Relaxed structures: P2/c ZnWO4(010) on Aea2 Si2CN4(100)

3 cells of ZnWO4(010) on 2 of Si2CN4(100), with [001] along [001]; the film is strained by −0.2% and −1.6% in the plane and +1.1% along its normal. The learned potential PET-MAD placed the film on the substrate, for up to three pairs of terminations. DFT then relaxed up to 6 Å on each side of the interface, with the rest of the substrate held and the rest of the film rigid, and the same atoms of each slab alone.

The interface (14 C, 56 N, 96 O, 28 Si, 24 W and 24 Zn atoms), relaxed in r2SCAN+rVV10:
242
Lattice="4.8351 0 0 0 13.9368 0 0 0 53.76" pbc="T T F"
N 4.102 2.68 6.531
N 1.685 9.649 6.531
N 1.886 0.836 6.956
Si 2.612 2.332 7.025
N 4.683 5.425 7.018
C 4.548 6.603 6.987
N 4.304 7.804 6.956
Si 0.195 9.3 7.025
N 2.265 12.393 7.018
C 2.13 13.571 6.987
Si 4.814 3.79 7.547
Si 2.396 10.758 7.547
N 1.663 3.497 7.823
N 4.08 10.465 7.823
N 4.098 3.741 9.163
N 1.68 10.709 9.163
Si 2.419 4.102 9.282
Si 0.001 11.07 9.282
N 2.147 5.763 9.465
N 4.565 12.732 9.465
C 2.201 6.93 9.764
C 4.618 13.898 9.764
N 4.607 1.131 10.05
N 2.189 8.1 10.05
Si 0.004 2.788 10.39
Si 2.422 9.756 10.39
N 1.672 3.189 10.55
N 4.089 10.158 10.55
N 4.098 3.167 11.901
N 1.681 10.136 11.901
Si 2.423 2.816 12.055
Si 0.005 9.784 12.055
N 2.144 1.196 12.44
N 4.561 8.164 12.44
C 2.175 0 12.581
C 4.593 6.968 12.581
N 4.561 5.772 12.722
N 2.144 12.741 12.722
Si 0.005 4.153 13.107
Si 2.423 11.121 13.107
N 1.681 3.801 13.261
N 4.098 10.769 13.261
N 4.098 3.801 14.624
N 1.681 10.769 14.624
Si 2.423 4.153 14.778
Si 0.005 11.121 14.778
N 2.144 5.772 15.163
N 4.561 12.741 15.163
C 4.593 0 15.304
C 2.175 6.968 15.304
N 4.561 1.196 15.445
N 2.144 8.164 15.445
Si 0.005 2.816 15.83
Si 2.423 9.784 15.83
N 1.681 3.167 15.984
N 4.098 10.136 15.984
N 4.098 3.167 17.348
N 1.681 10.136 17.348
Si 2.423 2.816 17.502
Si 0.005 9.784 17.502
N 2.144 1.196 17.886
N 4.561 8.164 17.886
C 2.175 0 18.028
C 4.593 6.968 18.028
N 4.561 5.772 18.169
N 2.144 12.741 18.169
Si 0.005 4.153 18.553
Si 2.423 11.121 18.553
N 1.681 3.801 18.708
N 4.098 10.769 18.708
N 4.036 3.777 20.062
N 1.752 10.743 20.082
Si 0.068 11.071 20.214
Si 2.352 4.083 20.266
N 2.055 5.691 20.725
C 2.191 6.888 20.715
N 2.259 8.091 20.704
N 4.598 12.659 20.721
C 4.537 13.863 20.745
N 4.411 1.123 20.779
Si 4.699 2.729 21.246
Si 2.568 9.677 21.195
N 4.251 9.975 21.346
N 1.539 3.064 21.419
N 3.868 3.03 22.761
N 1.906 9.981 22.76
Si 2.222 2.567 22.938
Si 0.209 9.674 22.863
N 2.082 0.829 22.976
N 0.036 7.998 23.167
C 4.797 6.805 23.295
C 2.104 13.66 23.424
N 4.721 5.614 23.47
Si 4.724 3.978 23.905
Si 2.752 10.955 23.907
N 2.054 12.527 23.899
N 4.387 10.693 24.016
N 1.358 3.255 24.219
O 3.961 4.001 25.416
Zn 0.541 11.669 25.442
O 2.246 10.543 25.492
O 4.249 13.15 25.639
O 2.774 1.462 25.721
O 2.328 6.181 25.683
O 4.04 8.351 25.794
Zn 1.105 2.43 25.976
Zn 0.799 7.283 26.133
W 3.154 5.018 26.722
W 3.397 0.221 26.801
W 3.249 9.556 26.791
O 1.725 3.94 27.229
O 4.696 5.988 27.218
O 4.697 10.636 27.196
O 0.125 1.35 27.266
O 1.704 8.575 27.272
O 1.878 13.221 27.256
O 4.124 3.955 28.372
O 2.314 6.009 28.384
O 4.109 8.611 28.44
O 2.338 10.636 28.388
O 2.49 1.359 28.474
O 4.261 13.245 28.462
W 0.954 0.37 28.879
W 0.804 4.944 28.878
W 0.822 9.645 28.897
Zn 3.266 11.996 29.646
Zn 3.321 2.641 29.693
Zn 3.235 7.276 29.68
O 0.178 1.531 30.017
O 1.593 3.808 29.991
O 0.083 6.159 29.977
O 1.567 8.455 29.997
O 0.079 10.828 29.992
O 1.63 13.068 30.012
O 2.54 1.523 31.394
O 4.007 3.805 31.397
O 2.54 6.169 31.394
O 4.007 8.451 31.397
O 2.54 10.814 31.394
O 4.007 13.096 31.397
Zn 0.853 2.66 31.72
Zn 0.853 7.305 31.72
Zn 0.853 11.951 31.72
W 3.271 0.34 32.521
W 3.271 4.986 32.521
W 3.271 9.631 32.521
O 4.798 1.364 32.985
O 1.743 3.961 32.98
O 4.798 6.01 32.985
O 1.743 8.607 32.98
O 4.798 10.655 32.985
O 1.743 13.252 32.98
O 2.382 1.363 34.169
O 4.161 3.96 34.171
O 2.382 6.008 34.169
O 4.161 8.606 34.171
O 2.382 10.654 34.169
O 4.161 13.252 34.171
W 0.853 0.339 34.631
W 0.853 4.984 34.631
W 0.853 9.63 34.631
Zn 3.272 2.66 35.431
Zn 3.272 7.306 35.431
Zn 3.272 11.951 35.431
O 0.124 1.522 35.758
O 1.59 3.804 35.754
O 0.124 6.168 35.758
O 1.59 8.45 35.754
O 0.124 10.813 35.758
O 1.59 13.095 35.754
O 2.54 1.523 37.149
O 2.54 6.169 37.149
O 2.54 10.814 37.149
O 4.007 3.805 37.151
O 4.007 8.451 37.151
O 4.007 13.096 37.151
Zn 0.853 2.66 37.474
Zn 0.853 7.305 37.474
Zn 0.853 11.951 37.474
W 3.271 0.34 38.275
W 3.271 4.986 38.275
W 3.271 9.631 38.275
O 4.798 1.364 38.739
O 1.743 3.961 38.734
O 4.798 6.01 38.739
O 1.743 8.607 38.734
O 4.798 10.655 38.739
O 1.743 13.252 38.734
O 2.382 1.363 39.923
O 4.161 3.96 39.925
O 2.382 6.008 39.923
O 4.161 8.606 39.925
O 2.382 10.654 39.923
O 4.161 13.252 39.925
W 0.853 0.339 40.385
W 0.853 4.984 40.385
W 0.853 9.63 40.385
Zn 3.272 2.66 41.185
Zn 3.272 7.306 41.185
Zn 3.272 11.951 41.185
O 0.124 1.522 41.512
O 1.59 3.804 41.508
O 0.124 6.168 41.512
O 1.59 8.45 41.508
O 0.124 10.813 41.512
O 1.59 13.095 41.508
O 2.53 1.533 42.892
O 4.018 3.795 42.893
O 2.53 6.179 42.892
O 4.018 8.441 42.893
O 2.53 10.824 42.892
O 4.018 13.086 42.893
Zn 0.854 2.661 43.247
Zn 0.854 7.307 43.247
Zn 0.854 11.952 43.247
W 3.273 0.34 43.995
W 3.273 4.986 43.995
W 3.273 9.632 43.995
O 4.78 1.361 44.489
O 1.762 3.967 44.486
O 4.78 6.006 44.489
O 1.762 8.613 44.486
O 4.78 10.652 44.489
O 1.762 13.258 44.486
O 2.34 1.375 45.652
O 4.205 3.949 45.652
O 2.34 6.021 45.652
O 4.205 8.595 45.652
O 2.34 10.666 45.652
O 4.205 13.241 45.652
W 0.856 0.338 46.198
W 0.856 4.984 46.198
W 0.856 9.63 46.198
Zn 3.273 2.662 46.729
Zn 3.273 7.308 46.729
Zn 3.273 11.954 46.729
O 4.8 1.466 47.253
O 1.749 3.859 47.254
O 4.8 6.111 47.253
O 1.749 8.505 47.254
O 4.8 10.757 47.253
O 1.749 13.15 47.254

The strained slab of P2/c ZnWO4(010) alone (96 O, 24 W and 24 Zn atoms), relaxed in r2SCAN+rVV10:
144
Lattice="4.8351 0 0 0 13.9368 0 0 0 35.84" pbc="T T F"
O 2.368 1.482 7.113
O 4.133 3.874 7.114
O 2.368 6.128 7.113
O 4.133 8.52 7.114
O 2.368 10.773 7.113
O 4.133 13.165 7.114
Zn 0.832 2.678 7.632
Zn 0.833 7.324 7.632
Zn 0.832 11.969 7.632
W 3.25 0.356 8.175
W 3.25 5.002 8.175
W 3.25 9.647 8.175
O 4.739 1.391 8.717
O 1.761 3.966 8.716
O 4.739 6.036 8.717
O 1.761 8.612 8.717
O 4.739 10.682 8.717
O 1.761 13.257 8.717
O 2.346 1.373 9.878
O 4.154 3.984 9.879
O 2.346 6.019 9.878
O 4.154 8.629 9.879
O 2.346 10.664 9.878
O 4.154 13.275 9.879
W 0.833 0.355 10.368
W 0.833 5.001 10.368
W 0.833 9.646 10.368
Zn 3.25 2.678 11.124
Zn 3.25 7.323 11.124
Zn 3.25 11.969 11.124
O 0.088 1.544 11.474
O 1.579 3.812 11.473
O 0.088 6.19 11.474
O 1.579 8.458 11.474
O 0.088 10.835 11.475
O 1.579 13.104 11.473
O 2.519 1.537 12.861
O 3.986 3.819 12.864
O 2.519 6.183 12.861
O 3.986 8.465 12.864
O 2.519 10.829 12.861
O 3.986 13.111 12.864
Zn 0.832 2.674 13.187
Zn 0.832 7.32 13.187
Zn 0.832 11.965 13.187
W 3.25 0.354 13.988
W 3.25 5 13.988
W 3.25 9.646 13.988
O 1.722 3.975 14.447
O 1.722 8.621 14.447
O 1.722 13.266 14.447
O 4.777 1.378 14.452
O 4.777 6.024 14.452
O 4.777 10.67 14.452
O 2.361 1.377 15.635
O 4.14 3.974 15.638
O 2.361 6.022 15.635
O 4.14 8.62 15.638
O 2.361 10.668 15.635
O 4.14 13.266 15.638
W 0.832 0.353 16.098
W 0.832 4.999 16.098
W 0.832 9.644 16.098
Zn 3.251 2.674 16.898
Zn 3.251 7.32 16.898
Zn 3.251 11.966 16.898
O 0.103 1.536 17.225
O 1.569 3.818 17.221
O 0.103 6.182 17.225
O 1.569 8.464 17.221
O 0.103 10.828 17.225
O 1.569 13.11 17.221
O 2.519 1.537 18.616
O 3.986 3.819 18.618
O 2.519 6.183 18.616
O 3.986 8.465 18.618
O 2.519 10.829 18.616
O 3.986 13.111 18.618
Zn 0.832 2.674 18.941
Zn 0.832 7.32 18.941
Zn 0.832 11.965 18.941
W 3.25 0.354 19.742
W 3.25 5 19.742
W 3.25 9.646 19.742
O 4.777 1.378 20.206
O 1.722 3.975 20.201
O 4.777 6.024 20.206
O 1.722 8.621 20.201
O 4.777 10.67 20.206
O 1.722 13.266 20.201
O 2.361 1.377 21.39
O 4.14 3.974 21.392
O 2.361 6.022 21.39
O 4.14 8.62 21.392
O 2.361 10.668 21.39
O 4.14 13.266 21.392
W 0.832 0.353 21.852
W 0.832 4.999 21.852
W 0.832 9.644 21.852
Zn 3.251 2.674 22.652
Zn 3.251 7.32 22.652
Zn 3.251 11.966 22.652
O 0.103 1.536 22.979
O 1.569 3.818 22.975
O 0.103 6.182 22.979
O 1.569 8.464 22.975
O 0.103 10.828 22.979
O 1.569 13.11 22.975
O 2.509 1.547 24.359
O 3.997 3.809 24.36
O 2.509 6.193 24.359
O 3.997 8.455 24.36
O 2.509 10.839 24.359
O 3.997 13.101 24.36
Zn 0.833 2.675 24.714
Zn 0.833 7.321 24.714
Zn 0.833 11.967 24.714
W 3.252 0.355 25.462
W 3.252 5 25.462
W 3.252 9.646 25.462
O 4.76 1.375 25.956
O 1.742 3.981 25.953
O 4.76 6.02 25.956
O 1.742 8.627 25.953
O 4.76 10.666 25.956
O 1.742 13.273 25.953
O 2.319 1.389 27.119
O 4.184 3.964 27.119
O 2.319 6.035 27.119
O 4.184 8.609 27.119
O 2.319 10.681 27.119
O 4.184 13.255 27.119
W 0.835 0.353 27.665
W 0.835 4.998 27.665
W 0.835 9.644 27.665
Zn 3.252 2.677 28.196
Zn 3.252 7.322 28.196
Zn 3.252 11.968 28.196
O 4.779 1.48 28.72
O 1.728 3.873 28.72
O 4.779 6.125 28.72
O 1.728 8.519 28.72
O 4.779 10.771 28.72
O 1.728 13.165 28.72
